Relaxed structures: CdSe/Hg0.5625Cd0.4375Se on CdSe(001)

Each layer is strained to the substrate's lattice, and an alloy is one quasirandom cell.

A superlattice of the two layers (Cd35Hg13Se48), relaxed in r2SCAN:
96
Lattice="8.6479 0 0 0 8.6479 0 0 0 36.8908" pbc="T T T"
Cd 0 4.327 0.763
Cd 4.324 4.327 0.764
Cd 0 8.646 0.76
Cd 4.324 8.646 0.762
Se 2.162 4.324 2.291
Se 6.486 4.325 2.293
Se 2.161 8.647 2.287
Se 6.486 8.646 2.289
Cd 2.162 2.161 3.818
Cd 6.486 2.161 3.819
Cd 2.162 6.486 3.82
Cd 6.486 6.486 3.822
Se 0 2.161 5.348
Se 4.324 2.161 5.348
Se 0 6.486 5.349
Se 4.323 6.486 5.349
Cd 0 0 6.878
Cd 4.324 0 6.878
Cd 0 4.323 6.877
Cd 4.324 4.323 6.877
Se 2.162 0 8.406
Se 6.486 0 8.406
Se 2.162 4.324 8.406
Se 6.486 4.324 8.406
Cd 2.162 2.162 9.934
Cd 6.486 2.162 9.934
Cd 2.162 6.486 9.934
Cd 6.486 6.486 9.934
Se 0 2.162 11.462
Se 4.324 2.162 11.462
Se 0 6.486 11.463
Se 4.324 6.486 11.462
Cd 0 0 12.991
Cd 4.323 0 12.99
Cd 0 4.324 12.99
Cd 4.324 4.324 12.99
Se 2.162 0.001 14.52
Se 6.485 0.001 14.519
Se 2.162 4.323 14.519
Se 6.485 4.323 14.518
Cd 2.164 2.162 16.05
Cd 6.483 2.162 16.049
Cd 2.164 6.486 16.046
Cd 6.483 6.486 16.044
Se 4.324 2.171 17.58
Se 8.647 2.161 17.572
Se 4.324 6.474 17.576
Se 8.646 6.488 17.567
Cd 4.326 4.324 19.122
Hg 8.642 4.328 19.125
Hg 4.327 8.643 19.125
Hg 8.645 8.646 19.128
Se 2.174 4.341 20.662
Se 6.469 4.322 20.675
Se 2.162 8.64 20.684
Se 6.486 8.646 20.695
Hg 2.165 2.172 22.216
Cd 6.488 2.166 22.207
Cd 2.161 6.484 22.218
Cd 6.486 6.479 22.211
Se 4.325 6.468 23.741
Se 8.646 6.467 23.74
Se 4.342 2.176 23.759
Se 8.634 2.176 23.756
Cd 4.33 4.327 25.3
Cd 8.644 4.327 25.3
Hg 4.33 8.642 25.291
Hg 8.644 8.642 25.289
Se 2.163 -0.001 26.841
Se 2.163 4.322 26.817
Se 6.487 4.343 26.833
Se 6.487 8.638 26.858
Hg 2.165 2.168 28.39
Hg 6.483 2.173 28.39
Hg 2.167 6.478 28.389
Cd 6.483 6.482 28.391
Se 0.001 2.164 29.944
Se 4.338 6.471 29.94
Se 8.637 6.487 29.928
Se 4.323 2.172 29.954
Cd 4.325 4.327 31.492
Hg 8.641 4.33 31.497
Hg 4.328 8.642 31.492
Hg 8.644 8.645 31.494
Se 2.174 4.341 33.033
Se 6.467 4.324 33.047
Se 2.162 8.637 33.047
Se 6.487 8.646 33.062
Hg 2.164 2.169 34.582
Cd 6.487 2.165 34.576
Cd 2.161 6.485 34.589
Cd 6.485 6.481 34.585
Se 4.342 2.165 36.128
Se 8.634 2.166 36.124
Se -0.001 6.481 36.113
Se 4.324 6.482 36.115
